BaAg4Se3 (Cmcm)

This crystal was derived from BaCu4Se3 (Cmcm; itself a constructed crystal) by replacing Cu by Ag.

r2SCAN: meta-GGA DFT (VASP), gave the structure
HSE06: hybrid DFT (VASP), at the r2SCAN geometry
PBEsol: plane-wave DFT (VASP), relaxed for itself

Computing times, on virtual CPUs of a shared Intel Xeon server
Method | k-points | One run
r2SCAN (VASP) | 7×7×3 | not given
r2SCAN (GPAW) | 7×7×3 | 26 min on 8 CPUs
PBEsol (VASP) | 7×7×3 | not given
HSE06 (VASP) | 4×4×2 | not given
One run is the wall time to compute the 16-atom cell from scratch, at fixed geometry with those k-points, plus any analysis of its bands, orbitals and charges, which differs between methods.

Property | Method and value
Band gap (eV) | r2SCAN gives 0.43, HSE06 gives 0.84, PBEsol gives 0.00
Formation energy (eV/atom) | r2SCAN gives −0.697, PBEsol gives −0.569
Volume per atom (Å³) | r2SCAN gives 24.20, PBEsol gives 22.92
Harmonic-mean electron mass (m_e) | r2SCAN gives 0.165
Harmonic-mean hole mass (m_e) | r2SCAN gives 0.23

In r2SCAN the gap is direct; the valence edge is mainly Se p and Ag d; the conduction edge is mainly Se p, Ag s and Ag d.

At 0 K, the machine-learned potential MACE-MPA-0 finds a vibration that is very soft or unstable.

The crystal is orthorhombic (Cmcm). Its primitive cell in fractional coordinates:
a, b, c = 7.951, 7.951, 11.317 Å; α, β, γ = 90°, 90°, 147.23°
Ag 0.9985 0.0015 0.1264
Ag 0.0015 0.9985 0.8736
Ag 0.0015 0.9985 0.6264
Ag 0.9985 0.0015 0.3736
Ag 0.5966 0.4034 0.5099
Ag 0.4034 0.5966 0.4901
Ag 0.4034 0.5966 0.0099
Ag 0.5966 0.4034 0.9901
Se 0.4243 0.5757 0.25
Se 0.5757 0.4243 0.75
Se 0.8361 0.1639 0.5625
Se 0.1639 0.8361 0.4375
Se 0.1639 0.8361 0.0625
Se 0.8361 0.1639 0.9375
Ba 0.754 0.246 0.25
Ba 0.246 0.754 0.75

Ba has 6 Se at 3.38 to 3.43 Å.